Relaxed structures from a DFT study of the L12 Al3Sc(111) / 11.5 Cl atoms per nm² / L12 Al3Sc(111) junction

They can include metastable forms and reference structures, such as a clean host or a free molecule. Learned potentials proposed many of the starting structures, and made any amorphous part.

The stack (Al93Cl10Sc31), relaxed in r2SCAN under constraints:
134
Lattice="10.0101 0 0 -5.005 8.669 0 0 0 43" pbc="T T F"
Al 1.668 0 6.5
Sc 6.673 0 6.5
Al -0.834 1.445 6.5
Al 4.171 1.445 6.5
Sc 1.668 2.89 6.5
Al 6.673 2.89 6.5
Al -0.834 4.335 6.5
Al 4.171 4.335 6.5
Sc -3.337 5.779 6.5
Al 1.668 5.779 6.5
Al -0.834 7.224 6.5
Al 4.171 7.224 6.5
Sc 3.337 0 8.859
Al 8.342 0 8.859
Al 0.834 1.445 8.859
Al 5.839 1.445 8.859
Sc -1.668 2.89 8.859
Al 3.337 2.89 8.859
Al 0.834 4.335 8.859
Al 5.839 4.335 8.859
Al -1.668 5.779 8.859
Sc 3.337 5.779 8.859
Al -4.171 7.224 8.859
Al 0.834 7.224 8.859
Sc 0 0.01 11.204
Al 4.993 0.004 11.23
Al 2.508 1.443 11.244
Al 7.513 1.452 11.238
Al -0.001 2.889 11.238
Al -2.492 4.317 11.213
Al 2.497 4.335 11.242
Sc -0.014 5.777 11.249
Al 4.987 5.782 11.209
Al 2.495 7.228 11.24
Al -2.494 7.251 11.201
Sc 5.013 2.891 11.257
Sc -3.304 5.792 13.46
Sc 6.628 0.076 13.592
Al 9.157 1.437 13.623
Al 4.116 1.455 13.627
Sc 1.627 2.862 13.625
Al 1.704 5.815 13.615
Al -0.833 7.244 13.627
Al 4.175 7.236 13.58
Al -3.361 8.655 13.596
Al 6.67 2.925 13.693
Al -0.826 4.347 13.675
Al 4.153 4.357 13.653
Al 0.78 1.246 15.948
Al 5.772 4.419 15.884
Al -1.748 5.785 15.905
Al 0.897 7.203 15.911
Al 5.774 7.179 15.884
Al 3.409 8.515 15.851
Al 3.364 2.969 16.023
Al 0.974 4.466 15.985
Al 3.386 5.76 16.026
Al 5.728 1.577 16.056
Sc -1.675 8.628 16.134
Sc -1.629 2.92 16.177
Cl 6.959 1.827 18.009
Cl 0.043 3.706 18.264
Sc -0.38 6.241 18.381
Cl -1.611 8.336 18.687
Cl 1.857 6.979 19.028
Cl -0.529 5.929 21.022
Cl 4.335 7.16 21.025
Cl 2.482 4.249 21.102
Cl 8.122 2.888 21.183
Cl 1.036 1.4 21.377
Sc 1.971 6.586 21.607
Cl 6.233 0.311 21.721
Sc 8.817 0.639 22.103
Sc 0.248 3.71 22.13
Sc 6.06 0.264 24.336
Al 0.903 5.929 24.364
Al 3.559 1.819 24.492
Al 5.946 3.259 24.534
Al -1.539 4.643 24.539
Al 6.017 6.05 24.455
Al 3.532 7.446 24.456
Al -1.571 7.482 24.474
Al 0.927 0.204 24.551
Al 8.585 1.865 24.591
Al 3.555 4.637 24.583
Al 1.14 3.101 24.762
Al 7.66 0.278 26.834
Al -2.368 6.081 26.839
Al 0.117 7.509 26.812
Al 5.148 7.495 26.847
Sc 2.658 0.329 26.934
Al 0.128 1.722 26.902
Al 5.164 1.737 26.862
Al 2.711 3.209 26.932
Al 0.109 4.638 26.854
Al 5.147 4.642 26.875
Sc 2.599 6.092 26.942
Sc 7.634 3.162 26.986
Al 4.321 0.291 29.26
Sc 9.303 0.293 29.258
Al 1.804 1.743 29.28
Al 6.804 1.728 29.282
Al -0.687 3.188 29.279
Sc 4.319 3.181 29.285
Al 1.804 4.626 29.274
Al 6.809 4.648 29.271
Sc -0.692 6.082 29.251
Al 4.307 6.075 29.268
Al -3.206 7.519 29.258
Al 1.795 7.531 29.266
Al 0.968 0.299 31.641
Sc 5.973 0.299 31.641
Al 3.471 1.744 31.641
Al 8.476 1.744 31.641
Sc 0.968 3.188 31.641
Al 5.973 3.188 31.641
Al -1.534 4.633 31.641
Al 3.471 4.633 31.641
Al 0.968 6.078 31.641
Sc 5.973 6.078 31.641
Al -1.534 7.523 31.641
Al 3.471 7.523 31.641
Sc 2.637 0.299 34
Al 7.642 0.299 34
Al 0.134 1.744 34
Al 5.139 1.744 34
Al 2.637 3.188 34
Sc 7.642 3.188 34
Al 0.134 4.633 34
Al 5.139 4.633 34
Al -2.368 6.078 34
Sc 2.637 6.078 34
Al 0.134 7.523 34
Al 5.139 7.523 34

The stack (Al93Cl10Sc31), relaxed in r2SCAN under constraints:
134
Lattice="10.0101 0 0 -5.005 8.669 0 0 0 43" pbc="T T F"
Al 1.668 0 6.5
Sc 6.673 0 6.5
Al -0.834 1.445 6.5
Al 4.171 1.445 6.5
Sc 1.668 2.89 6.5
Al 6.673 2.89 6.5
Al -0.834 4.335 6.5
Al 4.171 4.335 6.5
Sc -3.337 5.779 6.5
Al 1.668 5.779 6.5
Al -0.834 7.224 6.5
Al 4.171 7.224 6.5
Sc 3.337 0 8.859
Al 8.342 0 8.859
Al 0.834 1.445 8.859
Al 5.839 1.445 8.859
Sc -1.668 2.89 8.859
Al 3.337 2.89 8.859
Al 0.834 4.335 8.859
Al 5.839 4.335 8.859
Al -1.668 5.779 8.859
Sc 3.337 5.779 8.859
Al -4.171 7.224 8.859
Al 0.834 7.224 8.859
Sc 0.003 0.007 11.224
Al 4.999 -0.001 11.238
Al 2.515 1.429 11.24
Al 7.51 1.451 11.25
Al -0.009 2.887 11.224
Sc 5.005 2.887 11.237
Al 2.505 4.341 11.242
Al 7.512 4.32 11.226
Sc -0.002 5.778 11.23
Al 4.993 5.783 11.239
Al -2.493 7.237 11.227
Al 2.503 7.226 11.244
Sc -3.291 5.782 13.547
Sc 6.635 0.032 13.627
Al 9.166 1.419 13.648
Sc 1.643 2.842 13.562
Al -0.807 4.312 13.603
Al 4.17 4.316 13.644
Al 1.682 5.773 13.636
Al -0.815 7.234 13.614
Al 4.156 7.225 13.616
Al -3.359 8.655 13.641
Al 4.154 1.454 13.666
Al 6.647 2.896 13.653
Al -1.542 5.724 15.824
Al 5.7 7.181 15.901
Al 3.347 2.882 15.997
Al 5.768 4.34 15.957
Al 0.929 4.361 15.954
Al 3.385 5.699 15.979
Al 3.4 8.631 15.957
Al 0.801 1.342 16.06
Al 5.777 1.552 16.062
Sc -1.654 2.933 16.119
Al 0.981 7.164 16.091
Sc -1.678 8.562 16.168
Sc -0.391 5.712 18.376
Cl 1.458 7.349 18.54
Cl -1.975 7.684 18.566
Cl -1.831 3.497 18.801
Cl 1.384 3.875 19.091
Sc -0.24 3.181 20.799
Cl 0.093 0.788 21.146
Cl -0.636 5.694 21.179
Cl 3.373 6.733 21.775
Cl 7.718 2.752 22.174
Cl 1.627 3.598 22.362
Cl 0.637 8.563 22.565
Sc 8.185 0.333 22.882
Sc 1.343 6.054 22.958
Sc 5.198 0.069 25.163
Al 0.114 0.122 25.319
Al 2.608 1.634 25.349
Al 5.169 5.874 25.31
Al 7.672 1.62 25.438
Al 0.133 3.008 25.35
Al 5.036 3.077 25.372
Al 2.62 4.482 25.408
Al -0.044 5.825 25.433
Al -2.442 7.297 25.357
Al 2.727 7.293 25.354
Al -2.416 4.465 25.467
Al 6.78 0.12 27.692
Al -0.725 1.571 27.702
Al 4.254 1.572 27.705
Al 1.765 3.032 27.711
Al -0.757 4.452 27.746
Al 4.241 4.466 27.705
Al -3.254 5.905 27.73
Al 4.274 7.345 27.675
Al -0.759 7.353 27.709
Sc 1.782 0.134 27.828
Sc 6.739 2.988 27.849
Sc 1.727 5.942 27.854
Al 3.433 0.134 30.136
Sc 8.425 0.127 30.106
Al 0.917 1.577 30.139
Al 5.918 1.56 30.144
Al -1.578 3.017 30.147
Sc 3.429 3.018 30.133
Al 0.918 4.455 30.141
Al 5.924 4.476 30.14
Sc -1.578 5.918 30.133
Al 3.427 5.908 30.137
Al -4.087 7.353 30.139
Al 0.913 7.367 30.147
Al 0.084 0.13 32.509
Sc 5.089 0.13 32.509
Al 2.587 1.575 32.509
Al 7.592 1.575 32.509
Sc 0.084 3.02 32.509
Al 5.089 3.02 32.509
Al -2.418 4.465 32.509
Al 2.587 4.465 32.509
Al 0.084 5.91 32.509
Sc 5.089 5.91 32.509
Al -2.418 7.355 32.509
Al 2.587 7.355 32.509
Sc 1.753 0.13 34.869
Al 6.758 0.13 34.869
Al -0.75 1.575 34.869
Al 4.255 1.575 34.869
Al 1.753 3.02 34.869
Sc 6.758 3.02 34.869
Al -0.75 4.465 34.869
Al 4.255 4.465 34.869
Al -3.252 5.91 34.869
Sc 1.753 5.91 34.869
Al -0.75 7.355 34.869
Al 4.255 7.355 34.869

The stack (Al93Cl10Sc31), relaxed in r2SCAN under constraints:
134
Lattice="10.0101 0 0 -5.005 8.669 0 0 0 43" pbc="T T F"
Al 1.668 0 6.5
Sc 6.673 0 6.5
Al -0.834 1.445 6.5
Al 4.171 1.445 6.5
Sc 1.668 2.89 6.5
Al 6.673 2.89 6.5
Al -0.834 4.335 6.5
Al 4.171 4.335 6.5
Sc -3.337 5.779 6.5
Al 1.668 5.779 6.5
Al -0.834 7.224 6.5
Al 4.171 7.224 6.5
Sc 3.337 0 8.859
Al 8.342 0 8.859
Al 0.834 1.445 8.859
Al 5.839 1.445 8.859
Sc -1.668 2.89 8.859
Al 3.337 2.89 8.859
Al 0.834 4.335 8.859
Al 5.839 4.335 8.859
Al -1.668 5.779 8.859
Sc 3.337 5.779 8.859
Al -4.171 7.224 8.859
Al 0.834 7.224 8.859
Sc 0 0.001 11.237
Al 2.512 1.432 11.236
Al 7.516 1.453 11.234
Al -0.007 2.887 11.225
Sc 5.005 2.887 11.239
Al 2.502 4.33 11.233
Al 7.513 4.32 11.215
Sc -0.004 5.776 11.234
Al 4.99 5.779 11.228
Al -2.496 7.237 11.217
Al 2.5 7.224 11.233
Al -0.01 8.667 11.228
Sc 6.648 0.044 13.55
Sc -3.311 5.776 13.496
Sc 1.644 2.838 13.55
Al 6.667 2.9 13.645
Al -0.814 4.323 13.622
Al 1.692 5.773 13.642
Al -0.818 7.231 13.623
Al 9.173 1.419 13.665
Al 4.163 1.46 13.67
Al 4.167 4.313 13.664
Al 4.165 7.235 13.658
Al -3.341 8.653 13.652
Al -1.689 5.765 15.842
Al 0.929 7.151 15.919
Al 5.767 7.193 15.942
Al 5.844 1.551 16.049
Al 3.361 2.911 16.009
Al 0.927 4.381 15.953
Al 5.779 4.352 15.951
Al 3.362 8.635 16.002
Al 0.833 1.341 16.066
Al 3.384 5.763 16.054
Sc -1.617 2.947 16.15
Sc -1.613 8.584 16.208
Sc -0.415 5.837 18.33
Cl -1.446 8.047 18.719
Cl -1.506 3.579 18.785
Cl 1.939 6.031 19.072
Cl 9.45 0.78 20.115
Cl 1.762 3.089 20.996
Cl -0.619 5.523 21.122
Cl 4.382 5.56 21.223
Sc -0.715 2.92 21.35
Sc 1.905 5.521 21.58
Cl 1.904 8.034 21.742
Cl 6.897 2.828 21.858
Sc 4.572 7.906 22.012
Cl -2.961 8.005 21.953
Al 9.371 1.028 24.292
Al 1.863 2.41 24.331
Al 6.683 2.449 24.264
Sc 1.816 8.105 24.319
Al -3.217 8.181 24.304
Al 4.291 1.063 24.424
Al -0.657 3.814 24.392
Al 4.299 3.839 24.532
Al 1.798 5.188 24.459
Al 6.803 5.264 24.541
Al -0.718 6.554 24.472
Al 4.356 6.683 24.563
Al 0.949 0.925 26.686
Al 0.941 3.784 26.718
Al 5.942 0.915 26.768
Sc 8.409 2.326 26.781
Al 3.456 2.379 26.765
Al 5.946 3.819 26.805
Al -1.534 5.227 26.801
Al 0.947 6.68 26.78
Al 5.982 6.7 26.804
Sc -1.525 8.142 26.794
Al 3.462 8.159 26.769
Sc 3.453 5.295 26.903
Al 0.126 2.358 29.139
Al 2.623 0.915 29.162
Al 7.625 0.916 29.165
Sc 5.13 2.358 29.18
Al 2.626 3.792 29.178
Al 7.638 3.81 29.157
Sc 0.139 5.246 29.167
Al 5.152 5.254 29.184
Al -2.372 6.692 29.162
Al 2.618 6.723 29.182
Al 0.133 8.141 29.156
Sc 5.129 8.15 29.154
Al 4.296 0.916 31.54
Al 9.301 0.916 31.54
Sc 1.793 2.361 31.54
Al 6.798 2.361 31.54
Al -0.709 3.805 31.54
Al 4.296 3.805 31.54
Al 1.793 5.25 31.54
Sc 6.798 5.25 31.54
Al -0.709 6.695 31.54
Al 4.296 6.695 31.54
Al -3.212 8.14 31.54
Sc 1.793 8.14 31.54
Al 0.959 0.916 33.899
Al 5.964 0.916 33.899
Al 3.462 2.361 33.899
Sc 8.467 2.361 33.899
Al 0.959 3.805 33.899
Al 5.964 3.805 33.899
Al -1.543 5.25 33.899
Sc 3.462 5.25 33.899
Al 0.959 6.695 33.899
Al 5.964 6.695 33.899
Sc -1.543 8.14 33.899
Al 3.462 8.14 33.899

The stack (Al93Cl10Sc31), relaxed in r2SCAN under constraints:
134
Lattice="10.0101 0 0 -5.005 8.669 0 0 0 43" pbc="T T F"
Al 1.668 0 6.5
Sc 6.673 0 6.5
Al -0.834 1.445 6.5
Al 4.171 1.445 6.5
Sc 1.668 2.89 6.5
Al 6.673 2.89 6.5
Al -0.834 4.335 6.5
Al 4.171 4.335 6.5
Sc -3.337 5.779 6.5
Al 1.668 5.779 6.5
Al -0.834 7.224 6.5
Al 4.171 7.224 6.5
Sc 3.337 0 8.859
Al 8.342 0 8.859
Al 0.834 1.445 8.859
Al 5.839 1.445 8.859
Sc -1.668 2.89 8.859
Al 3.337 2.89 8.859
Al 0.834 4.335 8.859
Al 5.839 4.335 8.859
Al -1.668 5.779 8.859
Sc 3.337 5.779 8.859
Al -4.171 7.224 8.859
Al 0.834 7.224 8.859
Al 5.019 0.005 11.222
Al 2.502 1.444 11.223
Al 7.519 1.469 11.241
Al -0.014 2.895 11.224
Sc 5.011 2.896 11.222
Al -2.502 4.337 11.228
Al 2.513 4.351 11.212
Sc 0.005 5.773 11.228
Al 4.99 5.784 11.235
Al -2.507 7.221 11.23
Al 2.509 7.221 11.22
Sc 10.002 0.011 11.258
Sc 1.659 2.926 13.516
Sc 6.756 0.017 13.57
Al 4.154 1.45 13.597
Al -0.849 4.342 13.64
Al 4.153 4.316 13.617
Sc 6.642 5.74 13.575
Al 1.662 5.8 13.608
Al 4.194 7.19 13.616
Al -0.84 7.284 13.575
Al -0.808 1.484 13.71
Al 6.671 2.883 13.662
Al -3.317 8.665 13.687
Al -1.657 6.03 15.82
Al 0.73 7.329 15.823
Al 0.99 1.39 15.947
Al 5.619 1.401 15.857
Al 0.824 4.328 15.921
Al 8.54 0.007 16.006
Al 3.322 2.798 15.968
Al 5.657 4.259 15.99
Al -4.115 7.276 16.044
Sc 3.237 5.804 16.126
Sc -1.684 3.021 16.295
Al -1.611 8.601 16.879
Cl 7.868 1.065 17.937
Sc 0.084 5.809 18.267
Cl -1.905 4.341 18.547
Cl 2.578 6.165 18.675
Cl -0.968 8 19.025
Cl 5.193 6.548 20.67
Cl 3.395 3.573 20.845
Cl 0.447 5.28 20.898
Cl -0.871 2.19 20.994
Cl 2.023 0.706 21.334
Sc 2.924 5.897 21.475
Cl 2.174 8.291 21.509
Sc 4.761 8.616 21.928
Sc 1.216 3.043 21.988
Sc 1.982 8.263 24.148
Al 1.842 5.261 24.197
Al 4.491 1.152 24.314
Al 6.878 2.588 24.349
Al -3.061 5.373 24.267
Al -0.641 6.814 24.293
Al 4.454 6.757 24.257
Al -0.507 1.189 24.417
Al -0.6 3.971 24.368
Al 4.471 3.965 24.383
Al -3.158 8.193 24.379
Al 2.06 2.421 24.613
Al 1.046 6.845 26.634
Al 1.051 1.053 26.734
Al 6.094 1.071 26.681
Al 1.04 3.974 26.686
Al 6.078 3.975 26.688
Al -1.438 5.416 26.66
Al -3.935 6.824 26.667
Al 3.581 8.28 26.652
Al 3.646 2.546 26.757
Sc 8.565 2.496 26.811
Sc 3.53 5.427 26.765
Sc -1.422 8.336 26.751
Al 2.734 1.079 29.104
Al 7.733 1.063 29.104
Al 0.242 2.525 29.105
Sc 5.25 2.518 29.106
Al -2.271 3.985 29.093
Al 2.734 3.963 29.097
Sc 0.237 5.42 29.075
Al 5.237 5.411 29.09
Al -2.276 6.856 29.08
Al 2.725 6.866 29.09
Sc -4.784 8.296 29.081
Al 0.245 8.297 29.081
Al -0.604 1.082 31.464
Al 4.401 1.082 31.464
Sc 1.899 2.527 31.464
Al 6.904 2.527 31.464
Al -0.604 3.972 31.464
Al 4.401 3.972 31.464
Sc -3.106 5.417 31.464
Al 1.899 5.417 31.464
Al -0.604 6.861 31.464
Al 4.401 6.861 31.464
Al -3.106 8.306 31.464
Sc 1.899 8.306 31.464
Al 1.065 1.082 33.824
Al 6.07 1.082 33.824
Sc -1.438 2.527 33.824
Al 3.567 2.527 33.824
Al 1.065 3.972 33.824
Al 6.07 3.972 33.824
Al -1.438 5.417 33.824
Sc 3.567 5.417 33.824
Al -3.94 6.861 33.824
Al 1.065 6.861 33.824
Sc -1.438 8.306 33.824
Al 3.567 8.306 33.824

The stack (Al93Cl10Sc31), relaxed in r2SCAN under constraints:
134
Lattice="10.0101 0 0 -5.005 8.669 0 0 0 43" pbc="T T F"
Al 1.668 0 6.5
Sc 6.673 0 6.5
Al -0.834 1.445 6.5
Al 4.171 1.445 6.5
Sc 1.668 2.89 6.5
Al 6.673 2.89 6.5
Al -0.834 4.335 6.5
Al 4.171 4.335 6.5
Sc -3.337 5.779 6.5
Al 1.668 5.779 6.5
Al -0.834 7.224 6.5
Al 4.171 7.224 6.5
Sc 3.337 0 8.859
Al 8.342 0 8.859
Al 0.834 1.445 8.859
Al 5.839 1.445 8.859
Sc -1.668 2.89 8.859
Al 3.337 2.89 8.859
Al 0.834 4.335 8.859
Al 5.839 4.335 8.859
Al -1.668 5.779 8.859
Sc 3.337 5.779 8.859
Al -4.171 7.224 8.859
Al 0.834 7.224 8.859
Al 4.988 0.002 11.222
Sc 10.006 0.005 11.226
Al 2.512 1.426 11.227
Al 7.512 1.466 11.229
Al -0.009 2.889 11.217
Al 2.509 4.343 11.239
Al 7.508 4.325 11.233
Sc -0.01 5.781 11.228
Al 5.001 5.781 11.238
Al -2.505 7.23 11.234
Al 2.5 7.222 11.227
Sc 5.001 2.889 11.255
Sc 6.642 0.06 13.534
Sc 1.647 2.834 13.533
Al 9.171 1.421 13.638
Al -0.814 4.306 13.603
Sc -3.304 5.762 13.593
Al 1.675 5.785 13.604
Al -0.818 7.235 13.622
Al 4.145 7.222 13.616
Al -3.342 8.643 13.634
Al 4.156 1.459 13.688
Al 6.655 2.903 13.674
Al 4.153 4.33 13.672
Al 0.945 4.394 15.877
Al -1.489 5.727 15.851
Al 0.907 7.182 15.906
Al 5.687 7.217 15.87
Al 0.81 1.321 15.993
Al 3.34 2.932 16.015
Al 3.305 5.783 15.994
Al 3.338 8.605 15.958
Al 5.798 1.536 16.061
Sc -1.622 2.901 16.13
Al 5.777 4.406 16.179
Sc -1.683 8.581 16.196
Cl -1.324 3.098 18.649
Cl 5.87 5.075 18.574
Sc -1.714 5.552 18.636
Cl -1.971 8.045 18.695
Cl 0.818 5.953 19.153
Cl -1.746 5.466 21.431
Sc 0.69 6.187 21.52
Cl 9.15 1.273 21.741
Cl 2.956 6.881 21.947
Cl -0.002 8.491 21.892
Cl 1.184 3.885 22.109
Cl 6.316 2.882 22.594
Sc 7.202 0.445 23.027
Sc -1.167 3.374 22.989
Sc 5.893 3.166 25.171
Al 0.85 0.299 25.33
Al 0.802 6.124 25.297
Al 3.253 1.736 25.375
Al 8.43 1.728 25.405
Al 0.787 3.199 25.427
Al 3.297 4.733 25.355
Al -1.667 4.766 25.423
Al 5.738 6.173 25.368
Al 3.311 7.568 25.396
Al 5.66 0.268 25.451
Al -1.739 7.58 25.459
Al 2.444 0.344 27.734
Al -0.035 1.776 27.716
Al 4.941 1.794 27.719
Al 7.472 3.232 27.703
Al -0.034 4.689 27.712
Al 4.949 4.678 27.707
Al 2.456 6.141 27.695
Al -0.059 7.553 27.729
Al 4.937 7.574 27.707
Sc 2.475 3.244 27.844
Sc 7.426 0.381 27.861
Sc -2.578 6.098 27.856
Al 9.117 0.348 30.145
Sc 4.113 0.356 30.135
Al 1.604 1.795 30.147
Sc -0.903 3.239 30.118
Al 4.121 3.244 30.144
Al 1.601 4.689 30.145
Al 6.603 4.671 30.149
Sc 4.114 6.128 30.129
Al -3.4 7.584 30.144
Al 1.604 7.564 30.142
Al 6.605 1.806 30.151
Al -0.891 6.127 30.152
Sc 0.768 0.351 32.512
Al 5.773 0.351 32.512
Al 3.271 1.796 32.512
Al 8.276 1.796 32.512
Al 0.768 3.241 32.512
Sc 5.773 3.241 32.512
Al -1.734 4.685 32.512
Al 3.271 4.685 32.512
Sc 0.768 6.13 32.512
Al 5.773 6.13 32.512
Al -1.734 7.575 32.512
Al 3.271 7.575 32.512
Al 2.437 0.351 34.871
Sc 7.442 0.351 34.871
Al -0.066 1.796 34.871
Al 4.939 1.796 34.871
Sc 2.437 3.241 34.871
Al 7.442 3.241 34.871
Al -0.066 4.685 34.871
Al 4.939 4.685 34.871
Sc -2.569 6.13 34.871
Al 2.437 6.13 34.871
Al -0.066 7.575 34.871
Al 4.939 7.575 34.871

The stack (Al93Cl10Sc31), relaxed in r2SCAN under constraints:
134
Lattice="10.0101 0 0 -5.005 8.669 0 0 0 43" pbc="T T F"
Al 1.668 0 6.5
Sc 6.673 0 6.5
Al -0.834 1.445 6.5
Al 4.171 1.445 6.5
Sc 1.668 2.89 6.5
Al 6.673 2.89 6.5
Al -0.834 4.335 6.5
Al 4.171 4.335 6.5
Sc -3.337 5.779 6.5
Al 1.668 5.779 6.5
Al -0.834 7.224 6.5
Al 4.171 7.224 6.5
Sc 3.337 0 8.859
Al 8.342 0 8.859
Al 0.834 1.445 8.859
Al 5.839 1.445 8.859
Sc -1.668 2.89 8.859
Al 3.337 2.89 8.859
Al 0.834 4.335 8.859
Al 5.839 4.335 8.859
Al -1.668 5.779 8.859
Sc 3.337 5.779 8.859
Al -4.171 7.224 8.859
Al 0.834 7.224 8.859
Sc 0.001 0.005 11.239
Al 5 0.004 11.22
Al 2.512 1.43 11.233
Al 7.516 1.462 11.237
Al -0.007 2.889 11.218
Sc 5.007 2.888 11.241
Al -2.498 4.328 11.229
Al 2.506 4.335 11.232
Sc 0.005 5.782 11.229
Al 4.997 5.78 11.241
Al -2.499 7.232 11.226
Al 2.505 7.228 11.233
Sc 6.644 0.057 13.55
Sc 1.646 2.838 13.538
Al -0.813 4.294 13.583
Sc -3.297 5.788 13.565
Al 4.135 7.23 13.648
Al -0.81 7.26 13.591
Al 9.159 1.431 13.673
Al 4.158 1.465 13.673
Al 6.653 2.907 13.666
Al 4.152 4.332 13.659
Al 1.667 5.781 13.655
Al -3.358 8.662 13.652
Al -1.482 5.758 15.734
Al 0.936 4.359 15.939
Al 5.688 4.37 15.945
Al 5.652 7.203 15.917
Al 8.329 0 16.01
Al 3.333 2.898 16.001
Al 0.925 7.212 15.973
Al 0.793 1.366 16.059
Al 5.796 1.533 16.087
Al 3.305 5.782 16.08
Sc -1.66 2.999 16.21
Sc -1.684 8.561 16.17
Sc -0.309 5.771 18.319
Cl -2.151 7.516 18.465
Cl -1.75 3.761 18.653
Cl 1.608 4.42 19.458
Cl 0.887 7.553 19.785
Sc 1.731 5.921 21.402
Cl 4.092 6.727 21.469
Cl -0.511 5.169 22.201
Cl 8.136 2.056 22.5
Cl 1.119 0.791 22.571
Cl 2.539 3.969 22.737
Cl 1.416 7.886 23.127
Sc 3.918 8.471 23.277
Sc 0.254 3.042 23.38
Al 6.319 5.223 25.779
Al -1.256 6.623 25.848
Al 3.915 6.678 25.781
Sc 1.342 8.084 25.755
Al 3.837 0.988 25.863
Al 8.88 1.012 25.87
Al 6.242 2.393 25.885
Al -1.262 3.798 25.889
Al 3.876 3.8 25.941
Al 1.159 5.114 25.872
Al -3.72 8.104 25.876
Al 1.414 2.319 26.009
Al 0.451 0.902 28.219
Al 5.461 0.91 28.233
Al 0.412 3.794 28.226
Al 5.452 3.803 28.229
Al -2.057 5.24 28.197
Al 0.429 6.68 28.221
Al 5.47 6.684 28.167
Al 2.979 8.125 28.191
Sc 7.933 2.311 28.334
Al 2.994 2.37 28.264
Sc 2.913 5.273 28.271
Sc -2.023 8.156 28.316
Al 2.107 0.915 30.637
Al 7.112 0.889 30.642
Sc 4.622 2.347 30.643
Al -0.382 2.352 30.633
Al 2.109 3.793 30.627
Al 7.113 3.806 30.632
Sc -0.394 5.244 30.625
Al 4.615 5.24 30.619
Al -2.9 6.684 30.625
Al 2.105 6.695 30.623
Al -0.374 8.125 30.631
Sc 4.612 8.129 30.604
Al 3.778 0.908 33.002
Al 8.783 0.908 33.002
Sc 1.275 2.353 33.002
Al 6.28 2.353 33.002
Al -1.227 3.798 33.002
Al 3.778 3.798 33.002
Al 1.275 5.242 33.002
Sc 6.28 5.242 33.002
Al -1.227 6.687 33.002
Al 3.778 6.687 33.002
Al -3.73 8.132 33.002
Sc 1.275 8.132 33.002
Al 0.441 0.908 35.362
Al 5.446 0.908 35.362
Al 2.943 2.353 35.362
Sc 7.948 2.353 35.362
Al 0.441 3.798 35.362
Al 5.446 3.798 35.362
Al -2.062 5.242 35.362
Sc 2.943 5.242 35.362
Al 0.441 6.687 35.362
Al 5.446 6.687 35.362
Sc -2.062 8.132 35.362
Al 2.943 8.132 35.362

One of the parted halves (Al46Cl3Sc15), relaxed in r2SCAN with the first 24 atoms held:
64
Lattice="10.0101 0 0 -5.005 8.669 0 0 0 43" pbc="T T F"
Al 1.668 0 6.5
Sc 6.673 0 6.5
Al -0.834 1.445 6.5
Al 4.171 1.445 6.5
Sc 1.668 2.89 6.5
Al 6.673 2.89 6.5
Al -0.834 4.335 6.5
Al 4.171 4.335 6.5
Sc -3.337 5.779 6.5
Al 1.668 5.779 6.5
Al -0.834 7.224 6.5
Al 4.171 7.224 6.5
Sc 3.337 0 8.859
Al 8.342 0 8.859
Al 0.834 1.445 8.859
Al 5.839 1.445 8.859
Sc -1.668 2.89 8.859
Al 3.337 2.89 8.859
Al 0.834 4.335 8.859
Al 5.839 4.335 8.859
Al -1.668 5.779 8.859
Sc 3.337 5.779 8.859
Al -4.171 7.224 8.859
Al 0.834 7.224 8.859
Sc 0 0.001 11.243
Al 4.999 0.002 11.223
Al 2.511 1.43 11.235
Al 7.517 1.459 11.236
Al -0.006 2.887 11.223
Sc 5.005 2.888 11.243
Al -2.496 4.322 11.22
Al 2.503 4.331 11.234
Sc 0.002 5.779 11.231
Al 4.993 5.779 11.232
Al -2.496 7.236 11.22
Al 2.503 7.227 11.234
Sc 6.648 0.055 13.546
Sc 1.643 2.834 13.546
Sc -3.309 5.779 13.514
Al -0.814 4.307 13.604
Al -0.813 7.25 13.604
Al 9.165 1.427 13.679
Al 4.16 1.462 13.678
Al 6.662 2.904 13.659
Al 4.152 4.325 13.67
Al 1.682 5.779 13.656
Al 4.152 7.232 13.671
Al -3.348 8.654 13.659
Al -1.585 5.779 15.762
Al 0.938 4.379 15.943
Al 5.722 4.368 15.941
Al 0.938 7.179 15.943
Al 5.722 7.189 15.942
Al 3.345 2.908 16.012
Al 3.344 8.65 16.013
Al 0.82 1.34 16.066
Al 5.825 1.549 16.065
Al 3.339 5.779 16.141
Sc -1.634 2.986 16.227
Sc -1.634 8.572 16.226
Sc -0.389 5.779 18.318
Cl -1.62 3.662 18.706
Cl -1.618 7.897 18.706
Cl 1.552 5.778 19.573
